Relaxed surfaces of BeZnSi2P4 (I-42m)

Miller indices refer to the conventional cell with roughly a = 5.2 Å, c = 10.3 Å. A slab's termination, or an adsorbate's site, needn't be the most stable one. Unless it was free, the lattice is the bulk crystal's, which may come from another functional.

A (102) slab (6 Be, 24 P, 12 Si and 6 Zn atoms), relaxed in r2SCAN:
48
Lattice="5.1886 0 0 0 14.7709 0 0 0 23.3102" pbc="T T F"
P 1.458 7.458 6.709
P 1.106 3.828 6.894
P 1.229 14.671 6.865
P 1.268 11.03 6.972
Zn 2.307 1.868 7.367
Be 2.361 9.239 7.42
Si 2.273 5.634 7.477
Si 2.299 12.932 7.517
Zn 0.147 7.384 8.724
Be 0.107 0.012 8.788
P 3.905 9.244 8.835
P 4.062 12.999 8.847
P 4.032 1.783 8.897
Si 0.057 3.691 8.885
Si 0.055 11.061 8.863
P 3.92 5.537 8.989
P 1.277 0.073 10.638
Si 2.674 1.864 10.742
P 1.446 3.786 10.711
P 1.421 7.348 10.729
Zn 2.646 12.961 10.743
Be 2.663 5.587 10.77
Si 2.669 9.236 10.759
P 1.299 11.055 10.777
P 3.894 5.633 12.533
Be 0.069 11.102 12.54
Si 0.079 0.054 12.568
Zn 0.052 3.727 12.568
Si 0.075 7.452 12.551
P 4.015 9.341 12.581
P 4.04 12.903 12.6
P 3.871 1.844 12.673
P 1.326 11.152 14.321
P 1.438 0.135 14.413
Si 2.649 5.628 14.447
Si 2.651 12.997 14.425
Be 2.701 1.905 14.523
P 1.467 3.689 14.464
P 1.311 7.444 14.475
Zn 2.742 9.305 14.586
Si 4.894 3.756 15.794
Si 4.867 11.054 15.834
Zn 4.902 0.05 15.943
Be 4.955 7.45 15.89
P 3.863 5.659 16.338
P 3.823 2.018 16.446
P 3.7 12.86 16.416
P 4.052 9.231 16.601

A (211) slab (5 Be, 20 P, 10 Si and 5 Zn atoms), relaxed in r2SCAN with the first 15 atoms held:
40
Lattice="6.4097 0 0 0.1096 9.7424 0 0 0 24.9598" pbc="T T F"
Si 5.414 4.883 10.369
P 3.266 5.605 10.551
Be 4.31 1.405 10.935
P 2.262 2.038 11.192
Si 3.314 7.67 11.502
P 1.166 8.314 11.875
Zn 2.21 4.192 12.068
P 6.454 4.98 12.389
Si 1.105 0.714 12.635
P 5.366 1.436 12.817
Be 0.11 6.979 13.201
P 4.472 7.611 13.458
Si 5.414 3.501 13.768
P 3.266 4.146 14.14
Zn 4.31 0.024 14.334
P 3.101 7.065 7.128
P 1.919 3.521 7.594
Si 4.804 5.754 7.563
Zn 4.145 3.434 7.786
P 1.014 0.173 8.065
Si 2.952 8.835 8.434
Be 2.14 5.455 8.568
P 0.121 6.248 8.939
Si 1.198 2.161 9.179
P 5.408 2.725 9.59
Zn 0.171 8.422 9.734
P 4.371 9.155 10.123
P 2.169 0.879 14.549
Si 3.37 6.277 14.994
P 1.24 7.045 15.138
Be 2.188 2.774 15.498
P 0.098 3.459 15.775
Si 1.447 9.161 15.993
Zn 6.159 5.743 16.353
P 5.699 9.583 16.429
Si 5.078 1.93 16.613
P 4.093 6.328 17.078
Be 4.171 8.415 17.22
P 3.075 2.114 17.431
P 2.636 9.716 17.839

A (103) slab (8 Be, 32 P, 16 Si and 8 Zn atoms), relaxed in r2SCAN with the first 22 atoms held:
64
Lattice="9.743 0 0 2.7631 10.0025 0 0 0 25.5551" pbc="T T F"
P 4.323 0.076 10.943
P 5.705 5.077 10.943
Be 7.052 3.435 11.326
Be 8.434 8.436 11.326
P 9.051 4.153 11.708
P 10.433 9.154 11.708
Si 0.799 2.471 12.052
Si 2.18 7.472 12.052
P 2.864 3.321 12.476
P 4.246 8.322 12.476
Zn 4.289 1.507 12.778
Zn 5.67 6.508 12.778
P 6.443 2.333 13.079
P 7.824 7.334 13.079
Si 7.779 0.543 13.503
Si 9.16 5.544 13.503
P 9.922 1.221 13.847
P 11.303 6.222 13.847
Be 2.907 4.58 14.229
Be 4.289 9.581 14.229
P 3.525 0.297 14.612
P 4.907 5.298 14.612
P 5.283 0.279 7.2
P 6.519 5.199 7.18
Zn 6.189 9.123 7.547
P 11.298 8.92 7.732
P 9.924 3.89 7.758
Si 7.81 3.723 8.106
Si 9.233 8.624 8.161
P 3.516 3.153 8.655
Be 2.715 7.518 8.731
Be 1.468 2.578 8.767
P 4.796 7.963 8.839
Si 6.31 6.223 9.083
Si 4.894 1.453 9.165
P 7.018 2.174 9.57
P 8.376 7.139 9.594
Zn 9.802 5.257 9.726
Zn 8.406 0.294 9.751
P 0.818 1.149 10.166
P 2.195 6.132 10.2
Si 3.586 4.352 10.555
Si 4.956 9.414 10.633
Si 7.778 8.636 14.924
Si 6.351 3.588 15
P 8.454 4.409 15.362
P 9.852 9.417 15.382
Zn 9.877 2.587 15.794
Zn 11.222 7.548 15.839
P 2.29 3.487 15.987
P 3.671 8.428 15.96
Si 3.728 1.769 16.393
Si 4.995 6.595 16.468
P 7.186 7.31 16.721
Be 7.234 0.991 16.757
P 5.782 2.526 16.902
Be 8.749 5.847 16.852
Si 0.901 0.164 17.369
Si 2.442 5.2 17.469
P 9.016 1.471 17.77
P 10.464 6.437 17.847
Zn 6.546 9.018 18.002
P 2.774 0.961 18.346
P 4.308 5.815 18.376

A (110) slab (3 Be, 12 P, 6 Si and 3 Zn atoms), relaxed in r2SCAN with the first 8 atoms held:
24
Lattice="6.4097 0 0 -2.2096 6.0168 0 0 0 23.2149" pbc="T T F"
Zn 0 0 10.639
P 0.052 2.326 10.639
Be 2.1 3.008 10.639
P 2.035 5.166 10.639
P 3.157 2.271 12.371
Si 3.205 0 12.473
Si -1.105 3.008 12.473
P -1.153 5.279 12.576
P -0.221 2.213 6.868
P 2.047 5.461 6.868
Zn 1.834 3.194 7.304
Be 6.164 0.171 7.416
Si -1.075 2.973 8.738
P -1.112 5.25 8.712
Si 1.039 6.001 8.738
P 3.182 2.253 8.921
P -0.056 2.163 14.317
P 2.15 5.324 14.317
Zn 2.154 2.971 14.383
Be -2.199 6.009 14.363
Si 2.922 0.23 15.712
Si 4.991 3.194 15.712
P -1.217 5.324 16.337
P 3.159 2.269 16.553
